Relaxed structures from a DFT study of these cases:
- a 2-atom Cu cluster on α-cristobalite SiO2(101) with 4.9 Si-H per nm²
- a single Cu adatom on α-cristobalite SiO2(101) with 4.9 Si-H per nm²
- a 3-atom Cu cluster on α-cristobalite SiO2(101) with 4.9 Si-H per nm²
- a 4-atom Cu cluster on α-cristobalite SiO2(101) with 4.9 Si-H per nm²
- a 5-atom Cu cluster on α-cristobalite SiO2(101) with 4.9 Si-H per nm²
- a 6-atom Cu cluster on α-cristobalite SiO2(101) with 4.9 Si-H per nm²

They can include metastable forms and reference structures, such as a clean host or a free molecule. Learned potentials proposed many of the starting structures, and made any amorphous part.

A slab (Cu5H16O56Si32, net moment 1 μB), relaxed in r2SCAN+rVV10 with the first 40 atoms held:
109
Lattice="12.8567 0 0 -2.0524 12.6918 0 0 0 26.7" pbc="T T F"
H 7.08 2.814 2
H 3.353 5.987 2
H -0.375 9.16 2
H 8.755 12.333 2
H 1.73 0.184 2.474
H 10.859 3.357 2.474
H 7.132 6.53 2.474
H 3.405 9.703 2.474
O 5.86 1.102 3.332
O 2.133 4.275 3.332
O 11.262 7.448 3.332
O 7.535 10.621 3.332
Si 6.589 2.542 3.355
Si 2.862 5.715 3.355
Si -0.866 8.888 3.355
Si 8.264 12.061 3.355
Si 2.254 0.294 3.843
O 9.267 0.518 3.774
Si 11.383 3.467 3.843
O 5.539 3.691 3.774
Si 7.656 6.64 3.843
O 1.812 6.864 3.774
Si 3.929 9.813 3.843
O 10.941 10.037 3.774
O 0 2.816 3.898
O 9.129 5.989 3.898
O 5.402 9.162 3.898
O 1.675 12.335 3.898
Si 5.232 0.017 4.345
O 2.383 1.84 4.29
Si 1.505 3.19 4.345
O 11.512 5.013 4.29
Si 10.634 6.363 4.345
O 7.785 8.186 4.29
Si 6.907 9.536 4.345
O 4.058 11.359 4.29
O 7.806 2.578 4.414
O 4.078 5.75 4.414
O 0.351 8.923 4.414
O 9.48 12.096 4.414
Si 9.104 1.72 4.844
Si 5.376 4.891 4.843
Si 1.655 8.065 4.841
Si 10.773 11.24 4.842
O 10.408 2.674 4.862
O 6.68 5.845 4.862
O 2.949 9.028 4.866
O -0.772 12.185 4.865
O 5.287 0.642 5.84
O 1.532 3.816 5.835
O 10.663 6.995 5.834
O 6.933 10.158 5.832
O 8.898 1.131 6.326
O 5.16 4.279 6.316
O 1.506 7.445 6.328
O 10.529 10.662 6.328
Si 4.697 0.409 7.321
O 0.174 2.15 7.329
Si 0.951 3.566 7.318
O 9.297 5.333 7.317
Si 10.071 6.749 7.315
Si 6.371 9.966 7.332
O 1.813 11.704 7.276
O 5.602 8.543 7.402
O 3.689 1.609 7.703
O -0.071 4.754 7.708
O 9.056 7.937 7.711
O 5.386 11.199 7.663
Si 9.47 1.316 7.825
Si 5.751 4.505 7.803
Si 2.045 7.629 7.835
Si -1.739 10.839 7.817
O 10.935 0.643 7.939
O 7.209 3.822 7.923
O -0.271 10.16 7.87
O 5.899 6.073 8.13
O 3.522 7.042 8.084
O 9.632 2.88 8.208
O 2.122 9.231 8.175
O -1.562 12.39 8.231
Si 8.724 4.213 8.339
Si 1.218 10.594 8.271
Si 12.446 1.042 8.356
O 2.143 3.589 8.408
O 11.267 6.759 8.405
O 7.595 9.995 8.385
O 5.838 0.362 8.462
Si 5.065 7.435 8.466
O 8.456 0.601 8.845
Si 3.485 2.775 8.818
O 4.746 3.786 8.843
Si -0.268 5.921 8.818
O 1.014 6.916 8.84
Si 8.872 9.106 8.825
O 10.172 10.072 8.865
Si 5.145 12.261 8.895
H 12.516 1.548 9.733
H 8.789 4.719 9.718
H 1.341 11.038 9.682
Cu 3.191 9.689 9.905
H 5.801 7.29 10.024
H 3.32 2.204 10.158
H -0.433 5.363 10.162
H 8.678 8.537 10.161
Cu 5.225 8.636 10.421
H 5.088 12.48 10.58
Cu 5.011 10.948 10.72
Cu 3.871 9.496 12.173
Cu 6.23 9.654 12.307

A slab (Cu5H16O56Si32, net moment 1 μB), relaxed in r2SCAN+rVV10 with the first 40 atoms held:
109
Lattice="12.8567 0 0 -2.0524 12.6918 0 0 0 26.7" pbc="T T F"
H 7.08 2.814 2
H 3.353 5.987 2
H -0.375 9.16 2
H 8.755 12.333 2
H 1.73 0.184 2.474
H 10.859 3.357 2.474
H 7.132 6.53 2.474
H 3.405 9.703 2.474
O 5.86 1.102 3.332
O 2.133 4.275 3.332
O 11.262 7.448 3.332
O 7.535 10.621 3.332
Si 6.589 2.542 3.355
Si 2.862 5.715 3.355
Si -0.866 8.888 3.355
Si 8.264 12.061 3.355
Si 2.254 0.294 3.843
O 9.267 0.518 3.774
Si 11.383 3.467 3.843
O 5.539 3.691 3.774
Si 7.656 6.64 3.843
O 1.812 6.864 3.774
Si 3.929 9.813 3.843
O 10.941 10.037 3.774
O 0 2.816 3.898
O 9.129 5.989 3.898
O 5.402 9.162 3.898
O 1.675 12.335 3.898
Si 5.232 0.017 4.345
O 2.383 1.84 4.29
Si 1.505 3.19 4.345
O 11.512 5.013 4.29
Si 10.634 6.363 4.345
O 7.785 8.186 4.29
Si 6.907 9.536 4.345
O 4.058 11.359 4.29
O 7.806 2.578 4.414
O 4.078 5.75 4.414
O 0.351 8.923 4.414
O 9.48 12.096 4.414
Si 9.104 1.721 4.848
Si 5.375 4.889 4.833
Si 1.651 8.065 4.849
Si 10.778 11.239 4.845
O 10.408 2.674 4.865
O 6.676 5.847 4.865
O 2.954 9.02 4.864
O -0.774 12.191 4.865
O 5.256 0.649 5.834
O 1.536 3.818 5.835
O 10.666 6.998 5.833
O 6.929 10.156 5.84
O 8.906 1.152 6.346
O 5.165 4.221 6.281
O 1.475 7.478 6.343
O 10.569 10.648 6.331
Si 4.681 0.398 7.321
O 0.196 2.136 7.325
Si 0.96 3.561 7.32
O 9.315 5.316 7.3
Si 10.086 6.741 7.315
Si 6.365 9.939 7.335
O 1.884 11.654 7.331
O 5.564 8.534 7.381
O 3.635 1.559 7.724
O -0.073 4.739 7.711
O 9.053 7.913 7.717
O 5.355 11.134 7.721
Si 9.502 1.319 7.841
Si 5.772 4.433 7.757
Si 2.042 7.654 7.849
Si -1.686 10.816 7.822
O 10.96 0.64 7.938
O 7.248 3.78 7.864
O -0.219 10.148 7.905
O 5.939 6.023 8.009
O 3.509 6.988 7.993
O -1.538 12.372 8.233
O 9.662 2.88 8.26
Si 8.74 4.202 8.321
Si 5.049 7.33 8.322
O 2.189 9.209 8.257
O 5.883 0.444 8.401
Si 12.479 1.026 8.356
O 2.151 3.588 8.412
O 11.275 6.748 8.409
O 7.57 9.946 8.41
Si 1.286 10.551 8.355
Si 3.477 2.749 8.825
O 4.77 3.721 8.786
Si -0.254 5.91 8.823
O 1.027 6.898 8.847
Si 8.883 9.089 8.829
O 10.181 10.056 8.843
Si 5.152 12.303 8.833
O 8.495 0.588 8.866
H 12.544 1.535 9.734
H 8.914 4.842 9.701
H 1.318 11.068 9.731
H 5.249 7.755 9.772
H 3.33 2.209 10.179
H -0.43 5.35 10.167
H 8.702 8.53 10.172
H 4.967 11.739 10.175
Cu 7.528 4.726 10.626
Cu 5.645 6.354 10.731
Cu 7.095 2.575 11.44
Cu 5.546 4.251 11.713
Cu 3.674 5.576 11.716

A slab (Cu5H16O56Si32, net moment 1 μB), relaxed in r2SCAN+rVV10 with the first 40 atoms held:
109
Lattice="12.8567 0 0 -2.0524 12.6918 0 0 0 26.7" pbc="T T F"
H 7.08 2.814 2
H 3.353 5.987 2
H -0.375 9.16 2
H 8.755 12.333 2
H 1.73 0.184 2.474
H 10.859 3.357 2.474
H 7.132 6.53 2.474
H 3.405 9.703 2.474
O 5.86 1.102 3.332
O 2.133 4.275 3.332
O 11.262 7.448 3.332
O 7.535 10.621 3.332
Si 6.589 2.542 3.355
Si 2.862 5.715 3.355
Si -0.866 8.888 3.355
Si 8.264 12.061 3.355
Si 2.254 0.294 3.843
O 9.267 0.518 3.774
Si 11.383 3.467 3.843
O 5.539 3.691 3.774
Si 7.656 6.64 3.843
O 1.812 6.864 3.774
Si 3.929 9.813 3.843
O 10.941 10.037 3.774
O 0 2.816 3.898
O 9.129 5.989 3.898
O 5.402 9.162 3.898
O 1.675 12.335 3.898
Si 5.232 0.017 4.345
O 2.383 1.84 4.29
Si 1.505 3.19 4.345
O 11.512 5.013 4.29
Si 10.634 6.363 4.345
O 7.785 8.186 4.29
Si 6.907 9.536 4.345
O 4.058 11.359 4.29
O 7.806 2.578 4.414
O 4.078 5.75 4.414
O 0.351 8.923 4.414
O 9.48 12.096 4.414
Si 9.104 1.719 4.843
Si 5.379 4.888 4.839
Si 1.647 8.067 4.845
Si 10.778 11.239 4.845
O 10.407 2.673 4.864
O 6.675 5.851 4.867
O 2.955 9.016 4.865
O -0.774 12.193 4.862
O 5.261 0.649 5.833
O 1.534 3.829 5.831
O 10.646 6.983 5.834
O 6.957 10.167 5.836
O 8.896 1.12 6.324
O 5.211 4.233 6.306
O 1.435 7.49 6.337
O 10.572 10.651 6.327
Si 4.682 0.425 7.321
O 0.166 2.185 7.33
Si 0.943 3.6 7.315
Si 10.088 6.827 7.34
O 5.531 8.587 7.327
Si 6.379 9.973 7.327
O 9.3 5.411 7.44
O 1.85 11.703 7.35
O 3.667 1.623 7.702
O -0.07 4.794 7.703
O 9.111 8.065 7.665
O 5.378 11.186 7.689
Si 9.493 1.352 7.808
Si 5.77 4.463 7.801
Si 2.009 7.688 7.833
Si -1.704 10.845 7.823
O 10.946 0.664 7.935
O 3.477 7.014 7.937
O -0.238 10.173 7.931
O 7.237 3.837 8.028
O 5.89 6.064 8.05
O 9.656 2.927 8.128
O 2.177 9.244 8.23
O -1.536 12.414 8.193
Si 12.464 1.052 8.345
Si 4.999 7.4 8.26
O 5.876 0.459 8.41
O 2.138 3.619 8.407
Si 8.758 4.249 8.425
O 11.32 6.85 8.382
Si 1.267 10.58 8.362
O 7.531 9.949 8.452
Si 3.466 2.788 8.815
O 4.741 3.792 8.839
Si -0.258 5.963 8.819
Si 5.167 12.337 8.817
O 8.479 0.659 8.856
O 1.043 6.928 8.87
Si 8.87 9.126 8.905
O 10.147 10.141 8.855
H 12.535 1.544 9.729
H 5.172 7.768 9.724
H 1.324 11.074 9.745
H 9.203 4.195 9.988
Cu 6.656 6.806 10.137
H 3.305 2.224 10.159
H -0.459 5.389 10.154
H 5 11.752 10.151
Cu 8.696 5.595 10.391
H 8.813 9.408 10.616
Cu 8.678 7.889 10.759
Cu 9.963 6.513 12.207
Cu 7.605 6.484 12.294

A slab (Cu5H16O56Si32, net moment 1 μB), relaxed in r2SCAN+rVV10 with the first 40 atoms held:
109
Lattice="12.8567 0 0 -2.0524 12.6918 0 0 0 26.7" pbc="T T F"
H 7.08 2.814 2
H 3.353 5.987 2
H -0.375 9.16 2
H 8.755 12.333 2
H 1.73 0.184 2.474
H 10.859 3.357 2.474
H 7.132 6.53 2.474
H 3.405 9.703 2.474
O 5.86 1.102 3.332
O 2.133 4.275 3.332
O 11.262 7.448 3.332
O 7.535 10.621 3.332
Si 6.589 2.542 3.355
Si 2.862 5.715 3.355
Si -0.866 8.888 3.355
Si 8.264 12.061 3.355
Si 2.254 0.294 3.843
O 9.267 0.518 3.774
Si 11.383 3.467 3.843
O 5.539 3.691 3.774
Si 7.656 6.64 3.843
O 1.812 6.864 3.774
Si 3.929 9.813 3.843
O 10.941 10.037 3.774
O 0 2.816 3.898
O 9.129 5.989 3.898
O 5.402 9.162 3.898
O 1.675 12.335 3.898
Si 5.232 0.017 4.345
O 2.383 1.84 4.29
Si 1.505 3.19 4.345
O 11.512 5.013 4.29
Si 10.634 6.363 4.345
O 7.785 8.186 4.29
Si 6.907 9.536 4.345
O 4.058 11.359 4.29
O 7.806 2.578 4.414
O 4.078 5.75 4.414
O 0.351 8.923 4.414
O 9.48 12.096 4.414
Si 9.103 1.72 4.845
Si 5.376 4.891 4.842
Si 1.655 8.065 4.843
Si 10.774 11.24 4.843
O 10.408 2.674 4.863
O 6.679 5.845 4.864
O 2.95 9.027 4.867
O -0.772 12.186 4.866
O 5.285 0.647 5.837
O 1.534 3.817 5.835
O 10.664 6.997 5.833
O 6.93 10.154 5.834
O 8.899 1.13 6.328
O 5.16 4.272 6.313
O 1.505 7.454 6.334
O 10.53 10.659 6.327
Si 4.704 0.409 7.321
O 0.185 2.146 7.33
Si 0.956 3.565 7.319
O 9.305 5.327 7.318
Si 10.076 6.746 7.316
Si 6.375 9.968 7.337
O 1.833 11.697 7.281
O 5.606 8.543 7.418
O 3.687 1.6 7.709
O -0.069 4.75 7.71
O 9.056 7.93 7.715
O 5.385 11.197 7.666
Si 9.478 1.31 7.825
Si 5.76 4.494 7.796
Si 2.047 7.63 7.842
Si -1.73 10.835 7.814
O 10.944 0.637 7.932
O 7.218 3.811 7.912
O -0.261 10.157 7.86
O 5.913 6.065 8.117
O 3.524 7.035 8.077
O 9.641 2.874 8.212
O 2.128 9.226 8.201
O -1.553 12.385 8.231
Si 8.73 4.206 8.338
Si 1.226 10.591 8.274
Si 12.453 1.036 8.354
O 2.151 3.591 8.406
O 11.273 6.761 8.405
O 7.605 9.998 8.383
O 5.851 0.378 8.455
Si 5.066 7.415 8.454
O 8.47 0.594 8.849
Si 3.49 2.772 8.819
O 4.757 3.779 8.84
Si -0.265 5.918 8.819
O 1.021 6.907 8.844
Si 8.878 9.106 8.825
O 10.184 10.065 8.863
Si 5.149 12.264 8.896
H 12.519 1.541 9.733
H 8.784 4.713 9.717
H 1.327 11.045 9.685
H 5.676 7.268 10.005
Cu 3.121 9.701 10.008
H 3.325 2.208 10.161
H -0.435 5.359 10.164
H 8.681 8.541 10.163
Cu 5.191 8.654 10.415
H 5.075 12.489 10.589
Cu 4.993 10.96 10.73
Cu 3.926 9.515 12.225
Cu 6.29 9.671 12.256

A slab (Cu5H16O56Si32, net moment 1 μB), relaxed in r2SCAN+rVV10 with the first 40 atoms held:
109
Lattice="12.8567 0 0 -2.0524 12.6918 0 0 0 26.7" pbc="T T F"
H 7.08 2.814 2
H 3.353 5.987 2
H -0.375 9.16 2
H 8.755 12.333 2
H 1.73 0.184 2.474
H 10.859 3.357 2.474
H 7.132 6.53 2.474
H 3.405 9.703 2.474
O 5.86 1.102 3.332
O 2.133 4.275 3.332
O 11.262 7.448 3.332
O 7.535 10.621 3.332
Si 6.589 2.542 3.355
Si 2.862 5.715 3.355
Si -0.866 8.888 3.355
Si 8.264 12.061 3.355
Si 2.254 0.294 3.843
O 9.267 0.518 3.774
Si 11.383 3.467 3.843
O 5.539 3.691 3.774
Si 7.656 6.64 3.843
O 1.812 6.864 3.774
Si 3.929 9.813 3.843
O 10.941 10.037 3.774
O 0 2.816 3.898
O 9.129 5.989 3.898
O 5.402 9.162 3.898
O 1.675 12.335 3.898
Si 5.232 0.017 4.345
O 2.383 1.84 4.29
Si 1.505 3.19 4.345
O 11.512 5.013 4.29
Si 10.634 6.363 4.345
O 7.785 8.186 4.29
Si 6.907 9.536 4.345
O 4.058 11.359 4.29
O 7.806 2.578 4.414
O 4.078 5.75 4.414
O 0.351 8.923 4.414
O 9.48 12.096 4.414
Si 9.104 1.721 4.842
Si 5.375 4.892 4.849
Si 1.651 8.063 4.849
Si 10.779 11.238 4.846
O 10.409 2.674 4.867
O 6.682 5.844 4.861
O 2.95 9.025 4.863
O -0.774 12.192 4.867
O 5.267 0.643 5.837
O 1.542 3.819 5.833
O 10.665 6.992 5.836
O 6.912 10.185 5.824
O 8.911 1.127 6.332
O 5.181 4.284 6.327
O 1.457 7.465 6.33
O 10.583 10.648 6.34
Si 4.707 0.379 7.325
O 0.262 2.113 7.338
Si 1 3.553 7.327
Si 10.147 6.71 7.334
Si 6.376 9.878 7.311
O 9.397 5.284 7.359
O 5.698 8.435 7.368
O 1.925 11.634 7.35
O -0.051 4.703 7.745
Si 9.544 1.287 7.809
O 3.675 1.539 7.751
Si 5.807 4.465 7.809
O 3.6 6.963 7.815
Si 2.129 7.607 7.801
O 9.094 7.869 7.763
Si -1.634 10.802 7.818
O 5.332 11.03 7.772
O 11.008 0.616 7.884
O 7.272 3.77 7.867
O -0.176 10.128 7.89
O 5.987 6.007 8.219
O 2.239 9.169 8.218
Si 12.513 1.005 8.348
O 9.678 2.831 8.256
O 7.655 10.015 8.315
Si 1.338 10.498 8.348
O -1.5 12.35 8.256
O 5.932 0.419 8.394
O 2.21 3.594 8.396
Si 8.763 4.169 8.35
O 11.365 6.774 8.391
Si 5.074 7.356 8.467
O 8.562 0.502 8.832
Si 3.521 2.747 8.832
O 4.831 3.69 8.838
Si -0.18 5.913 8.825
O 1.137 6.845 8.827
Si 8.92 9.116 8.762
Si 5.194 12.273 8.79
O 10.241 10.026 8.856
H 12.534 1.509 9.729
H 8.775 4.668 9.734
H 1.364 10.991 9.734
H 3.332 2.21 10.184
H -0.38 5.39 10.18
H 8.665 8.608 10.186
H 4.986 11.871 10.245
Cu 6.989 8.672 10.49
Cu 4.814 7.895 10.616
Cu 5.065 10.31 10.776
H 3.439 7.49 11.45
Cu 3.45 9.038 12.021
Cu 5.806 8.935 12.518

A slab (Cu5H16O56Si32, net moment 1 μB), relaxed in PBEsol with the first 40 atoms held:
109
Lattice="12.8567 0 0 -2.0524 12.6918 0 0 0 26.7" pbc="T T F"
H 7.08 2.814 2
H 3.353 5.987 2
H -0.375 9.16 2
H 8.755 12.333 2
H 1.73 0.184 2.474
H 10.859 3.357 2.474
H 7.132 6.53 2.474
H 3.405 9.703 2.474
O 5.86 1.102 3.332
O 2.133 4.275 3.332
O 11.262 7.448 3.332
O 7.535 10.621 3.332
Si 6.589 2.542 3.355
Si 2.862 5.715 3.355
Si -0.866 8.888 3.355
Si 8.264 12.061 3.355
Si 2.254 0.294 3.843
O 9.267 0.518 3.774
Si 11.383 3.467 3.843
O 5.539 3.691 3.774
Si 7.656 6.64 3.843
O 1.812 6.864 3.774
Si 3.929 9.813 3.843
O 10.941 10.037 3.774
O 0 2.816 3.898
O 9.129 5.989 3.898
O 5.402 9.162 3.898
O 1.675 12.335 3.898
Si 5.232 0.017 4.345
O 2.383 1.84 4.29
Si 1.505 3.19 4.345
O 11.512 5.013 4.29
Si 10.634 6.363 4.345
O 7.785 8.186 4.29
Si 6.907 9.536 4.345
O 4.058 11.359 4.29
O 7.806 2.578 4.414
O 4.078 5.75 4.414
O 0.351 8.923 4.414
O 9.48 12.096 4.414
Si 5.377 4.887 4.846
Si 9.107 1.721 4.862
O 10.415 2.676 4.881
O 6.682 5.848 4.882
Si 1.655 8.065 4.862
O 2.961 9.023 4.88
Si 10.781 11.238 4.859
O -0.767 12.193 4.882
O 5.258 0.645 5.846
O 1.539 3.815 5.846
O 10.664 6.987 5.846
O 6.928 10.143 5.854
O 5.16 4.217 6.302
O 8.906 1.171 6.375
O 1.485 7.486 6.368
O 10.566 10.66 6.357
Si 4.679 0.408 7.341
O 0.176 2.143 7.344
Si 0.951 3.567 7.335
O 9.27 5.33 7.331
Si 10.069 6.745 7.333
O 5.537 8.557 7.442
Si 6.361 9.952 7.358
O 1.865 11.668 7.361
O 3.639 1.588 7.734
O -0.083 4.757 7.713
O 9.045 7.94 7.716
O 5.356 11.168 7.718
Si 5.757 4.448 7.789
Si 9.491 1.347 7.883
O 7.226 3.763 7.92
Si 2.034 7.67 7.89
Si -1.694 10.832 7.859
O 10.947 0.651 7.998
O 5.949 6.046 8.012
O -0.228 10.151 7.954
O 3.498 6.987 8.071
O 9.658 2.909 8.321
O 2.191 9.227 8.309
O -1.538 12.39 8.286
O 5.87 0.459 8.442
Si 12.471 1.047 8.408
Si 8.713 4.227 8.384
O 11.247 6.751 8.448
Si 5.046 7.338 8.383
O 7.562 9.971 8.447
Si 1.277 10.57 8.407
O 2.129 3.599 8.45
O 4.745 3.77 8.844
Si -0.27 5.913 8.85
O 8.482 0.616 8.916
Si 3.468 2.763 8.857
O 1.004 6.92 8.888
Si 8.876 9.097 8.857
O 10.174 10.074 8.894
Si 5.147 12.312 8.862
H 12.554 1.57 9.791
H 8.954 4.911 9.768
H 1.316 11.094 9.792
H 5.253 7.769 9.858
H 3.321 2.211 10.219
H -0.441 5.337 10.2
H 8.688 8.516 10.203
H 4.965 11.722 10.205
Cu 7.571 4.753 10.604
Cu 5.686 6.386 10.728
Cu 7.294 2.76 11.802
Cu 5.75 4.435 11.991
Cu 3.945 5.817 12.186

A slab (Cu5H16O56Si32, net moment 1 μB), relaxed in rev-vdW-DF2 with the first 40 atoms held:
109
Lattice="12.8567 0 0 -2.0524 12.6918 0 0 0 26.7" pbc="T T F"
H 7.08 2.814 2
H 3.353 5.987 2
H -0.375 9.16 2
H 8.755 12.333 2
H 1.73 0.184 2.474
H 10.859 3.357 2.474
H 7.132 6.53 2.474
H 3.405 9.703 2.474
O 5.86 1.102 3.332
O 2.133 4.275 3.332
O 11.262 7.448 3.332
O 7.535 10.621 3.332
Si 6.589 2.542 3.355
Si 2.862 5.715 3.355
Si -0.866 8.888 3.355
Si 8.264 12.061 3.355
Si 2.254 0.294 3.843
O 9.267 0.518 3.774
Si 11.383 3.467 3.843
O 5.539 3.691 3.774
Si 7.656 6.64 3.843
O 1.812 6.864 3.774
Si 3.929 9.813 3.843
O 10.941 10.037 3.774
O 0 2.816 3.898
O 9.129 5.989 3.898
O 5.402 9.162 3.898
O 1.675 12.335 3.898
Si 5.232 0.017 4.345
O 2.383 1.84 4.29
Si 1.505 3.19 4.345
O 11.512 5.013 4.29
Si 10.634 6.363 4.345
O 7.785 8.186 4.29
Si 6.907 9.536 4.345
O 4.058 11.359 4.29
O 7.806 2.578 4.414
O 4.078 5.75 4.414
O 0.351 8.923 4.414
O 9.48 12.096 4.414
Si 9.105 1.716 4.866
O 10.416 2.675 4.892
Si 5.377 4.885 4.854
O 6.685 5.847 4.892
Si 1.652 8.062 4.867
O 2.962 9.021 4.891
Si 10.78 11.235 4.864
O -0.766 12.193 4.891
O 5.258 0.651 5.847
O 1.538 3.824 5.847
O 10.666 6.998 5.847
O 6.936 10.164 5.85
O 5.156 4.217 6.314
O 8.893 1.135 6.368
O 1.456 7.467 6.365
O 10.561 10.639 6.358
Si 4.667 0.399 7.339
O 0.183 2.119 7.327
Si 0.942 3.559 7.333
O 9.284 5.303 7.31
Si 10.063 6.737 7.331
Si 6.344 9.935 7.344
O 1.863 11.647 7.347
O 5.541 8.517 7.365
O 3.612 1.57 7.734
O -0.113 4.735 7.719
O 9.016 7.914 7.724
O 5.314 11.128 7.723
Si 5.759 4.425 7.807
Si 9.496 1.295 7.872
O 7.229 3.735 7.934
Si 2.032 7.635 7.88
Si -1.69 10.8 7.861
O 10.958 0.597 7.97
O 3.498 6.937 8.015
O -0.224 10.106 7.951
O 5.963 6.019 8.076
O 9.677 2.864 8.294
Si 5.039 7.327 8.346
O 2.21 9.196 8.298
O -1.515 12.363 8.284
O 5.856 0.448 8.45
Si 12.479 1.016 8.391
Si 8.734 4.186 8.354
Si 1.286 10.538 8.395
O 2.117 3.595 8.457
O 11.236 6.746 8.457
O 7.53 9.944 8.457
O 8.485 0.57 8.911
Si 3.452 2.745 8.867
O 4.745 3.737 8.859
Si -0.283 5.896 8.859
O 1.007 6.891 8.892
Si 8.855 9.079 8.865
O 10.161 10.053 8.892
Si 5.129 12.285 8.868
H 8.861 4.799 9.75
H 12.541 1.548 9.768
H 5.209 7.77 9.796
H 1.326 11.064 9.776
H 3.295 2.185 10.22
H -0.456 5.32 10.205
H 8.674 8.502 10.209
H 4.944 11.699 10.208
Cu 7.511 4.762 10.808
Cu 5.639 6.42 10.904
Cu 7.192 2.73 11.997
Cu 5.615 4.425 12.143
Cu 3.751 5.803 12.201

A slab (Cu5H16O56Si32, net moment 1 μB), relaxed in PBEsol with the first 40 atoms held:
109
Lattice="12.8567 0 0 -2.0524 12.6918 0 0 0 26.7" pbc="T T F"
H 7.08 2.814 2
H 3.353 5.987 2
H -0.375 9.16 2
H 8.755 12.333 2
H 1.73 0.184 2.474
H 10.859 3.357 2.474
H 7.132 6.53 2.474
H 3.405 9.703 2.474
O 5.86 1.102 3.332
O 2.133 4.275 3.332
O 11.262 7.448 3.332
O 7.535 10.621 3.332
Si 6.589 2.542 3.355
Si 2.862 5.715 3.355
Si -0.866 8.888 3.355
Si 8.264 12.061 3.355
Si 2.254 0.294 3.843
O 9.267 0.518 3.774
Si 11.383 3.467 3.843
O 5.539 3.691 3.774
Si 7.656 6.64 3.843
O 1.812 6.864 3.774
Si 3.929 9.813 3.843
O 10.941 10.037 3.774
O 0 2.816 3.898
O 9.129 5.989 3.898
O 5.402 9.162 3.898
O 1.675 12.335 3.898
Si 5.232 0.017 4.345
O 2.383 1.84 4.29
Si 1.505 3.19 4.345
O 11.512 5.013 4.29
Si 10.634 6.363 4.345
O 7.785 8.186 4.29
Si 6.907 9.536 4.345
O 4.058 11.359 4.29
O 7.806 2.578 4.414
O 4.078 5.75 4.414
O 0.351 8.923 4.414
O 9.48 12.096 4.414
Si 5.381 4.887 4.85
Si 9.107 1.719 4.857
O 10.414 2.675 4.88
O 6.681 5.853 4.885
Si 1.651 8.066 4.859
O 2.962 9.018 4.881
Si 10.781 11.238 4.858
O -0.767 12.194 4.879
O 5.261 0.639 5.847
O 1.535 3.82 5.845
O 10.646 6.975 5.847
O 6.96 10.157 5.85
O 5.205 4.226 6.322
O 8.894 1.139 6.354
O 1.442 7.497 6.364
O 10.568 10.659 6.351
Si 4.671 0.414 7.339
O 0.149 2.172 7.347
Si 0.935 3.589 7.333
O 5.497 8.589 7.342
Si 6.371 9.967 7.346
O 9.277 5.398 7.448
Si 10.075 6.814 7.356
O 1.825 11.693 7.367
O 3.654 1.622 7.712
O -0.083 4.791 7.712
O 9.094 8.061 7.675
O 5.374 11.194 7.696
Si 5.759 4.456 7.826
Si 9.479 1.367 7.853
Si 1.999 7.692 7.876
Si -1.722 10.846 7.861
O 10.929 0.658 7.993
O 3.466 7.004 8.011
O -0.257 10.158 7.983
O 7.224 3.817 8.073
O 5.893 6.065 8.066
O 9.654 2.938 8.211
Si 4.997 7.403 8.305
O 2.173 9.248 8.295
O -1.542 12.413 8.257
Si 12.453 1.058 8.397
O 2.118 3.612 8.447
O 11.298 6.841 8.419
Si 1.25 10.586 8.412
O 5.853 0.449 8.451
Si 8.739 4.267 8.486
O 7.506 9.933 8.499
Si 3.455 2.776 8.846
Si -0.273 5.947 8.85
Si 5.155 12.327 8.849
O 8.46 0.668 8.904
O 4.726 3.797 8.878
O 1.024 6.928 8.912
Si 8.853 9.101 8.939
O 10.122 10.138 8.896
H 12.536 1.57 9.785
H 5.2 7.774 9.789
H 1.312 11.102 9.799
H 9.237 4.2 10.076
Cu 6.663 6.836 10.102
H 3.301 2.203 10.199
H -0.473 5.363 10.194
H 4.992 11.726 10.19
Cu 8.674 5.589 10.42
H 8.844 9.403 10.677
Cu 8.671 7.883 10.804
Cu 7.527 6.483 12.294
Cu 9.888 6.482 12.277
